Relaxed structures from a DFT study of MoF6 adsorbed on bare rutile TiO2(110)

They can include metastable forms and reference structures, such as a clean host or a free molecule. Learned potentials proposed many of the starting structures, and made any amorphous part.

A slab (F6H12MoO78Ti36), relaxed in r2SCAN+rVV10 with the first 54 atoms held:
133
Lattice="10.9719 0 0 3.3121 10.4601 0 0 0 31" pbc="T T F"
H 0.693 0.504 5
H 3.074 2.247 5
H 5.455 3.991 5
H 7.835 5.734 5
H 10.216 7.477 5
H 12.597 9.221 5
H 6.201 1.511 5.433
O 2.484 1.582 5.391
O 4.865 3.325 5.391
H 8.581 3.255 5.433
H 10.962 4.998 5.433
O 7.245 5.068 5.391
H 2.371 6.741 5.433
O 9.626 6.812 5.391
H 4.751 8.485 5.433
O 12.007 8.555 5.391
H 7.132 10.228 5.433
O 3.415 10.299 5.391
O 6.676 0.872 6.001
O 9.057 2.615 6.001
O 11.438 4.358 6.001
O 2.846 6.102 6.001
O 5.227 7.845 6.001
O 7.608 9.588 6.001
Ti 0 0 7.27
Ti 5.486 0 7.27
O 9.032 0.152 7.27
O 4.321 1.591 7.27
Ti 2.381 1.743 7.27
Ti 7.867 1.743 7.27
O 11.413 1.895 7.27
O 6.701 3.335 7.27
Ti 4.761 3.487 7.27
Ti 10.247 3.487 7.27
O 2.821 3.639 7.27
O 9.082 5.078 7.27
Ti 1.656 5.23 7.27
Ti 7.142 5.23 7.27
O 5.202 5.382 7.27
O 11.463 6.821 7.27
Ti 4.037 6.973 7.27
Ti 9.523 6.973 7.27
O 7.583 7.125 7.27
O 2.871 8.565 7.27
Ti 6.417 8.717 7.27
Ti 11.903 8.717 7.27
O 9.963 8.869 7.27
O 5.252 10.308 7.27
O 6.676 0.872 8.538
O 9.057 2.615 8.538
O 11.438 4.358 8.538
O 2.846 6.102 8.538
O 5.227 7.845 8.538
O 7.608 9.588 8.538
O 2.396 1.727 9.312
O 4.779 3.472 9.305
O 7.163 5.218 9.305
O 9.543 6.96 9.305
O 11.927 8.707 9.305
O 3.338 10.451 9.312
Ti 1.227 0.839 10.494
Ti 3.598 2.576 10.471
Ti 5.984 4.323 10.459
O 4.813 5.921 10.546
Ti 8.369 6.07 10.467
O 7.195 7.665 10.547
Ti 10.754 7.816 10.459
O 9.577 9.41 10.546
Ti 13.139 9.563 10.472
O 8.643 0.694 10.552
O 4.74 1.028 10.564
O 11.024 2.437 10.56
O 7.119 2.772 10.558
O 2.432 4.18 10.552
O 9.501 4.517 10.559
O 11.883 6.261 10.558
O 3.292 8.002 10.564
O 5.672 9.745 10.572
Ti 6.705 0.843 10.683
Ti 9.085 2.587 10.683
Ti 11.466 4.331 10.682
Ti 2.875 6.073 10.683
Ti 5.257 7.814 10.682
Ti 7.638 9.558 10.682
O 4.782 3.484 11.839
O 7.157 5.223 11.844
O 9.538 6.966 11.844
O 11.913 8.706 11.839
O 2.404 1.742 11.852
O 3.319 10.447 11.852
O 6.697 0.853 12.529
O 9.065 2.608 12.527
O 11.452 4.356 12.527
O 2.867 6.083 12.529
O 5.255 7.811 12.527
O 7.642 9.559 12.527
Ti 4.78 3.476 13.63
Ti 7.159 5.218 13.637
Ti 9.542 6.962 13.637
Ti 11.92 8.704 13.631
Ti 2.402 1.733 13.666
Ti 3.327 10.446 13.667
O 9.065 0.092 13.946
O 4.326 1.625 13.936
O 11.454 1.851 13.902
O 2.881 3.597 13.946
O 2.85 8.578 13.937
O 5.249 10.324 13.891
Ti 7.884 1.731 14.01
O 6.696 3.365 13.964
Ti 10.263 3.48 14
O 9.072 5.105 13.967
Ti 1.676 5.219 14.01
O 5.255 5.332 13.973
O 11.448 6.844 13.964
Ti 4.055 6.959 14.01
O 7.631 7.071 13.975
Ti 6.441 8.698 14
O 10.007 8.812 13.973
Ti 8.82 10.447 14.01
O 6.694 0.86 15.079
O 9.093 2.584 15.075
O 11.468 4.324 15.074
O 2.864 6.09 15.078
O 5.232 7.857 15.075
O 7.607 9.596 15.074
F 0.171 0.087 16.021
F 2.261 1.613 16.021
F 11.116 2.32 17.329
F 5.594 9.849 17.345
Mo 1.213 0.854 17.373
F 0.147 0.085 18.624
F 2.272 1.632 18.624

A slab (F6H12MoO78Ti36), relaxed in r2SCAN+rVV10 with the first 54 atoms held:
133
Lattice="10.9719 0 0 3.3121 10.4601 0 0 0 31" pbc="T T F"
H 0.693 0.504 5
H 3.074 2.247 5
H 5.455 3.991 5
H 7.835 5.734 5
H 10.216 7.477 5
H 12.597 9.221 5
H 6.201 1.511 5.433
O 2.484 1.582 5.391
O 4.865 3.325 5.391
H 8.581 3.255 5.433
H 10.962 4.998 5.433
O 7.245 5.068 5.391
H 2.371 6.741 5.433
O 9.626 6.812 5.391
H 4.751 8.485 5.433
O 12.007 8.555 5.391
H 7.132 10.228 5.433
O 3.415 10.299 5.391
O 6.676 0.872 6.001
O 9.057 2.615 6.001
O 11.438 4.358 6.001
O 2.846 6.102 6.001
O 5.227 7.845 6.001
O 7.608 9.588 6.001
Ti 0 0 7.27
Ti 5.486 0 7.27
O 9.032 0.152 7.27
O 4.321 1.591 7.27
Ti 2.381 1.743 7.27
Ti 7.867 1.743 7.27
O 11.413 1.895 7.27
O 6.701 3.335 7.27
Ti 4.761 3.487 7.27
Ti 10.247 3.487 7.27
O 2.821 3.639 7.27
O 9.082 5.078 7.27
Ti 1.656 5.23 7.27
Ti 7.142 5.23 7.27
O 5.202 5.382 7.27
O 11.463 6.821 7.27
Ti 4.037 6.973 7.27
Ti 9.523 6.973 7.27
O 7.583 7.125 7.27
O 2.871 8.565 7.27
Ti 6.417 8.717 7.27
Ti 11.903 8.717 7.27
O 9.963 8.869 7.27
O 5.252 10.308 7.27
O 6.676 0.872 8.538
O 9.057 2.615 8.538
O 11.438 4.358 8.538
O 2.846 6.102 8.538
O 5.227 7.845 8.538
O 7.608 9.588 8.538
O 2.396 1.728 9.312
O 4.778 3.473 9.305
O 7.163 5.22 9.305
O 9.541 6.962 9.305
O 11.926 8.708 9.305
O 3.337 10.452 9.312
Ti 1.229 0.837 10.495
Ti 3.6 2.574 10.472
Ti 5.986 4.32 10.46
O 4.812 5.923 10.548
Ti 8.37 6.067 10.467
O 7.194 7.666 10.549
Ti 10.756 7.813 10.46
O 9.576 9.411 10.548
Ti 13.14 9.561 10.472
O 8.643 0.695 10.553
O 4.74 1.029 10.563
O 11.023 2.438 10.561
O 7.118 2.773 10.557
O 2.432 4.181 10.553
O 9.5 4.518 10.558
O 11.882 6.262 10.557
O 3.291 8.003 10.563
O 5.672 9.746 10.571
Ti 6.706 0.841 10.684
Ti 9.085 2.586 10.683
Ti 11.467 4.329 10.683
Ti 2.876 6.072 10.684
Ti 5.257 7.813 10.683
Ti 7.639 9.557 10.683
O 4.781 3.485 11.839
O 7.156 5.224 11.844
O 9.537 6.968 11.844
O 11.912 8.707 11.839
O 2.403 1.743 11.853
O 3.319 10.448 11.853
O 6.695 0.856 12.529
O 9.062 2.611 12.526
O 11.45 4.359 12.526
O 2.865 6.086 12.529
O 5.253 7.814 12.527
O 7.64 9.562 12.527
Ti 4.779 3.478 13.631
Ti 7.157 5.22 13.638
Ti 9.54 6.965 13.638
Ti 11.919 8.707 13.631
Ti 2.4 1.736 13.667
Ti 3.325 10.448 13.667
O 9.063 0.094 13.945
O 4.324 1.627 13.938
O 11.452 1.854 13.9
O 2.879 3.6 13.945
O 2.848 8.581 13.938
O 5.247 10.328 13.894
Ti 7.881 1.733 14.01
O 6.694 3.367 13.965
Ti 10.26 3.482 14
O 9.069 5.108 13.968
Ti 1.673 5.222 14.01
O 5.253 5.335 13.972
O 11.445 6.846 13.965
Ti 4.053 6.962 14.011
O 7.629 7.074 13.975
Ti 6.438 8.701 14.001
O 10.004 8.814 13.972
Ti 8.817 10.45 14.011
O 6.692 0.863 15.079
O 9.091 2.587 15.074
O 11.466 4.326 15.074
O 2.862 6.092 15.079
O 5.23 7.859 15.075
O 7.605 9.598 15.075
F 0.164 0.096 16.021
F 2.251 1.626 16.022
F 11.101 2.332 17.323
Mo 1.201 0.869 17.373
F 5.586 9.866 17.35
F 0.134 0.1 18.623
F 2.254 1.654 18.625

A slab (F6H12MoO78Ti36), relaxed in r2SCAN+rVV10 with the first 54 atoms held:
133
Lattice="10.9719 0 0 3.3121 10.4601 0 0 0 31" pbc="T T F"
H 0.693 0.504 5
H 3.074 2.247 5
H 5.455 3.991 5
H 7.835 5.734 5
H 10.216 7.477 5
H 12.597 9.221 5
H 6.201 1.511 5.433
O 2.484 1.582 5.391
O 4.865 3.325 5.391
H 8.581 3.255 5.433
H 10.962 4.998 5.433
O 7.245 5.068 5.391
H 2.371 6.741 5.433
O 9.626 6.812 5.391
H 4.751 8.485 5.433
O 12.007 8.555 5.391
H 7.132 10.228 5.433
O 3.415 10.299 5.391
O 6.676 0.872 6.001
O 9.057 2.615 6.001
O 11.438 4.358 6.001
O 2.846 6.102 6.001
O 5.227 7.845 6.001
O 7.608 9.588 6.001
Ti 0 0 7.27
Ti 5.486 0 7.27
O 9.032 0.152 7.27
O 4.321 1.591 7.27
Ti 2.381 1.743 7.27
Ti 7.867 1.743 7.27
O 11.413 1.895 7.27
O 6.701 3.335 7.27
Ti 4.761 3.487 7.27
Ti 10.247 3.487 7.27
O 2.821 3.639 7.27
O 9.082 5.078 7.27
Ti 1.656 5.23 7.27
Ti 7.142 5.23 7.27
O 5.202 5.382 7.27
O 11.463 6.821 7.27
Ti 4.037 6.973 7.27
Ti 9.523 6.973 7.27
O 7.583 7.125 7.27
O 2.871 8.565 7.27
Ti 6.417 8.717 7.27
Ti 11.903 8.717 7.27
O 9.963 8.869 7.27
O 5.252 10.308 7.27
O 6.676 0.872 8.538
O 9.057 2.615 8.538
O 11.438 4.358 8.538
O 2.846 6.102 8.538
O 5.227 7.845 8.538
O 7.608 9.588 8.538
O 2.399 1.732 9.296
O 4.779 3.478 9.306
O 7.162 5.22 9.295
O 9.559 6.967 9.299
O 11.927 8.702 9.316
O 3.323 10.435 9.3
Ti 1.183 0.82 10.419
Ti 8.4 6.104 10.418
O 8.644 0.711 10.543
O 4.732 1.026 10.544
O 11.011 2.436 10.536
Ti 3.59 2.588 10.468
O 7.126 2.779 10.544
O 2.431 4.178 10.548
Ti 5.988 4.345 10.469
O 4.817 5.925 10.549
O 7.199 7.679 10.536
O 9.558 9.415 10.543
Ti 9.087 2.59 10.583
O 9.502 4.508 10.554
O 11.886 6.243 10.578
Ti 10.801 7.868 10.575
O 3.307 7.995 10.579
Ti 13.063 9.523 10.577
Ti 7.633 9.56 10.581
O 5.68 9.743 10.555
Ti 6.694 0.859 10.69
Ti 11.461 4.343 10.681
Ti 2.872 6.078 10.679
Ti 5.245 7.826 10.683
O 0.027 0.011 11.832
O 2.394 1.74 11.838
O 4.781 3.473 11.842
O 7.155 5.226 11.838
O 9.517 6.961 11.829
O 11.917 8.713 11.848
O 6.684 0.872 12.51
O 9.061 2.594 12.52
O 11.455 4.317 12.534
O 2.884 6.064 12.533
O 5.273 7.825 12.536
O 7.636 9.588 12.52
Ti 2.389 1.734 13.625
Ti 4.796 3.452 13.638
Ti 7.161 5.229 13.625
Ti 9.55 6.968 13.621
Ti 3.321 10.443 13.625
O 9.079 0.133 13.926
Ti 8 1.809 13.867
O 6.699 3.34 13.948
O 9.074 5.105 13.942
O 11.43 6.812 13.893
O 2.902 8.603 13.898
O 9.979 8.826 13.923
O 5.242 10.333 13.946
Ti 8.709 10.362 13.861
O 4.328 1.604 13.95
O 11.466 1.853 13.959
Ti 10.308 3.511 14.01
O 2.88 3.581 13.97
Ti 1.694 5.219 14.002
O 5.251 5.318 13.97
Ti 4.049 6.944 14.004
O 7.62 7.07 13.958
Ti 6.39 8.676 14.014
Ti 11.929 8.694 14.097
F 6.707 0.843 15.04
O 9.064 2.613 15.042
O 7.627 9.586 15.045
O 11.468 4.356 15.085
O 2.848 6.112 15.074
O 5.233 7.824 15.087
F 11.946 8.647 15.856
F 8.763 0.657 17.131
O 9.687 9.61 17.376
F 6.651 1.902 17.703
Mo 7.311 0.245 18.186
F 11.798 9.682 19.167
F 6.449 0.536 19.787

A slab (F6H12MoO78Ti36), relaxed in r2SCAN+rVV10 with the first 54 atoms held:
133
Lattice="10.9719 0 0 3.3121 10.4601 0 0 0 31" pbc="T T F"
H 0.693 0.504 5
H 3.074 2.247 5
H 5.455 3.991 5
H 7.835 5.734 5
H 10.216 7.477 5
H 12.597 9.221 5
H 6.201 1.511 5.433
O 2.484 1.582 5.391
O 4.865 3.325 5.391
H 8.581 3.255 5.433
H 10.962 4.998 5.433
O 7.245 5.068 5.391
H 2.371 6.741 5.433
O 9.626 6.812 5.391
H 4.751 8.485 5.433
O 12.007 8.555 5.391
H 7.132 10.228 5.433
O 3.415 10.299 5.391
O 6.676 0.872 6.001
O 9.057 2.615 6.001
O 11.438 4.358 6.001
O 2.846 6.102 6.001
O 5.227 7.845 6.001
O 7.608 9.588 6.001
Ti 0 0 7.27
Ti 5.486 0 7.27
O 9.032 0.152 7.27
O 4.321 1.591 7.27
Ti 2.381 1.743 7.27
Ti 7.867 1.743 7.27
O 11.413 1.895 7.27
O 6.701 3.335 7.27
Ti 4.761 3.487 7.27
Ti 10.247 3.487 7.27
O 2.821 3.639 7.27
O 9.082 5.078 7.27
Ti 1.656 5.23 7.27
Ti 7.142 5.23 7.27
O 5.202 5.382 7.27
O 11.463 6.821 7.27
Ti 4.037 6.973 7.27
Ti 9.523 6.973 7.27
O 7.583 7.125 7.27
O 2.871 8.565 7.27
Ti 6.417 8.717 7.27
Ti 11.903 8.717 7.27
O 9.963 8.869 7.27
O 5.252 10.308 7.27
O 6.676 0.872 8.538
O 9.057 2.615 8.538
O 11.438 4.358 8.538
O 2.846 6.102 8.538
O 5.227 7.845 8.538
O 7.608 9.588 8.538
O 2.407 1.727 9.292
O 4.784 3.471 9.294
O 7.177 5.231 9.294
O 9.562 6.981 9.323
O 11.899 8.694 9.325
O 3.316 10.431 9.291
Ti 1.174 0.826 10.409
Ti 6.007 4.369 10.422
O 8.639 0.713 10.545
O 11.017 2.436 10.517
Ti 3.588 2.603 10.457
O 7.13 2.779 10.547
O 2.44 4.178 10.515
O 4.808 5.923 10.526
Ti 8.436 6.146 10.479
Ti 13.03 9.513 10.517
O 4.742 1.034 10.557
Ti 9.079 2.596 10.576
O 9.503 4.505 10.55
Ti 2.864 6.093 10.569
O 11.9 6.251 10.571
O 7.185 7.676 10.555
O 3.294 7.983 10.56
O 9.563 9.428 10.584
O 5.665 9.742 10.551
Ti 6.688 0.863 10.679
Ti 11.453 4.349 10.669
Ti 5.25 7.83 10.667
Ti 10.748 7.853 10.695
Ti 7.623 9.577 10.67
O 0.03 0.021 11.819
O 2.394 1.745 11.835
O 4.774 3.477 11.838
O 7.125 5.213 11.825
O 9.52 6.946 11.883
O 11.938 8.724 11.868
O 6.703 0.893 12.534
O 9.098 2.608 12.514
O 11.483 4.326 12.5
O 2.881 6.026 12.506
O 5.235 7.826 12.527
O 7.597 9.591 12.528
Ti 0.037 0.003 13.592
Ti 2.395 1.734 13.613
Ti 4.796 3.449 13.618
Ti 7.134 5.186 13.595
F 11.495 6.779 13.748
Ti 1.847 5.197 13.837
O 10.002 8.804 13.821
O 11.473 1.888 13.945
O 6.682 3.347 13.947
Ti 10.156 3.414 13.852
O 9.038 5.076 13.855
Ti 9.382 6.996 13.874
O 7.559 7.063 13.913
O 2.914 8.632 13.868
O 9.125 0.174 13.95
O 4.308 1.617 13.954
Ti 7.839 1.724 14
O 2.868 3.592 13.984
O 5.229 5.318 13.959
Ti 4.087 6.998 13.986
Ti 6.404 8.758 13.992
O 5.245 10.357 13.955
Ti 8.818 10.411 13.998
Ti 11.948 8.835 14.05
O 9.075 2.64 15.034
F 11.429 4.41 15.002
O 2.803 6.134 15.006
O 6.706 0.836 15.062
O 5.237 7.846 15.069
O 7.621 9.561 15.054
F 9.713 6.899 15.71
O 11.886 8.552 15.795
F 9.703 9.11 16.917
O 11.755 6.301 17.136
Mo 11.017 7.791 17.329
F 9.698 7.159 18.454
F 12.026 8.636 18.581

A slab (H12O78Ti36), relaxed in r2SCAN+rVV10 with the first 54 atoms held:
126
Lattice="10.9719 0 0 3.3121 10.4601 0 0 0 27" pbc="T T F"
H 0.693 0.504 5
H 3.074 2.247 5
H 5.455 3.991 5
H 7.835 5.734 5
H 10.216 7.477 5
H 12.597 9.221 5
H 6.201 1.511 5.433
O 2.484 1.582 5.391
O 4.865 3.325 5.391
H 8.581 3.255 5.433
H 10.962 4.998 5.433
O 7.245 5.068 5.391
H 2.371 6.741 5.433
O 9.626 6.812 5.391
H 4.751 8.485 5.433
O 12.007 8.555 5.391
H 7.132 10.228 5.433
O 3.415 10.299 5.391
O 6.676 0.872 6.001
O 9.057 2.615 6.001
O 11.438 4.358 6.001
O 2.846 6.102 6.001
O 5.227 7.845 6.001
O 7.608 9.588 6.001
Ti 0 0 7.27
Ti 5.486 0 7.27
O 9.032 0.152 7.27
O 4.321 1.591 7.27
Ti 2.381 1.743 7.27
Ti 7.867 1.743 7.27
O 11.413 1.895 7.27
O 6.701 3.335 7.27
Ti 4.761 3.487 7.27
Ti 10.247 3.487 7.27
O 2.821 3.639 7.27
O 9.082 5.078 7.27
Ti 1.656 5.23 7.27
Ti 7.142 5.23 7.27
O 5.202 5.382 7.27
O 11.463 6.821 7.27
Ti 4.037 6.973 7.27
Ti 9.523 6.973 7.27
O 7.583 7.125 7.27
O 2.871 8.565 7.27
Ti 6.417 8.717 7.27
Ti 11.903 8.717 7.27
O 9.963 8.869 7.27
O 5.252 10.308 7.27
O 6.676 0.872 8.538
O 9.057 2.615 8.538
O 11.438 4.358 8.538
O 2.846 6.102 8.538
O 5.227 7.845 8.538
O 7.608 9.588 8.538
O 2.388 1.744 9.299
O 4.763 3.486 9.308
O 7.153 5.24 9.302
O 9.531 6.97 9.297
O 11.925 8.709 9.296
O 3.325 10.455 9.29
Ti 1.157 0.827 10.414
Ti 5.978 4.367 10.448
Ti 8.403 6.139 10.43
O 4.713 1.026 10.525
Ti 3.566 2.603 10.465
O 7.125 2.798 10.512
O 11.882 6.252 10.547
O 9.563 9.437 10.524
O 8.636 0.725 10.556
Ti 6.669 0.886 10.633
O 11.017 2.45 10.57
Ti 9.072 2.607 10.619
O 2.425 4.186 10.569
O 9.495 4.518 10.566
O 4.801 5.931 10.578
O 7.18 7.67 10.569
Ti 10.795 7.904 10.604
O 3.297 7.992 10.565
Ti 13.02 9.539 10.583
Ti 7.629 9.565 10.601
O 5.692 9.75 10.561
Ti 11.444 4.367 10.668
Ti 2.847 6.109 10.664
Ti 5.225 7.845 10.694
O 11.894 8.739 11.798
O 3.38 10.424 11.819
O 2.414 1.738 11.861
O 4.772 3.458 11.859
O 7.119 5.192 11.857
O 9.531 6.975 11.855
O 6.611 0.981 12.464
O 9.043 2.598 12.53
O 11.444 4.418 12.54
O 7.731 9.548 12.521
O 2.809 6.109 12.553
O 5.204 7.883 12.556
Ti 2.36 1.703 13.639
Ti 4.795 3.481 13.642
Ti 7.062 5.148 13.63
Ti 3.396 10.363 13.614
Ti 9.376 6.803 13.663
Ti 5.357 0.08 13.873
O 9.308 0.338 13.924
Ti 7.979 1.687 13.882
O 8.997 5.02 13.922
O 11.509 1.883 13.963
O 6.644 3.291 14.019
Ti 10.264 3.455 14.026
O 2.875 3.564 14.045
Ti 1.774 5.066 13.971
O 5.184 5.302 13.961
O 7.536 6.999 13.959
Ti 3.91 7.068 14.026
Ti 6.417 8.646 14.034
O 5.328 10.345 13.987
O 4.323 1.62 14.092
O 2.846 8.665 14.084
O 10.72 7.626 14.414
O 7.003 0.173 14.753
Ti 11.84 9.179 14.822
O 11.389 4.473 15.035
O 7.76 9.46 15.006
O 9.014 2.633 15.052
O 2.728 6.16 15.058
O 5.232 7.813 15.084
O 12.214 9.208 16.381
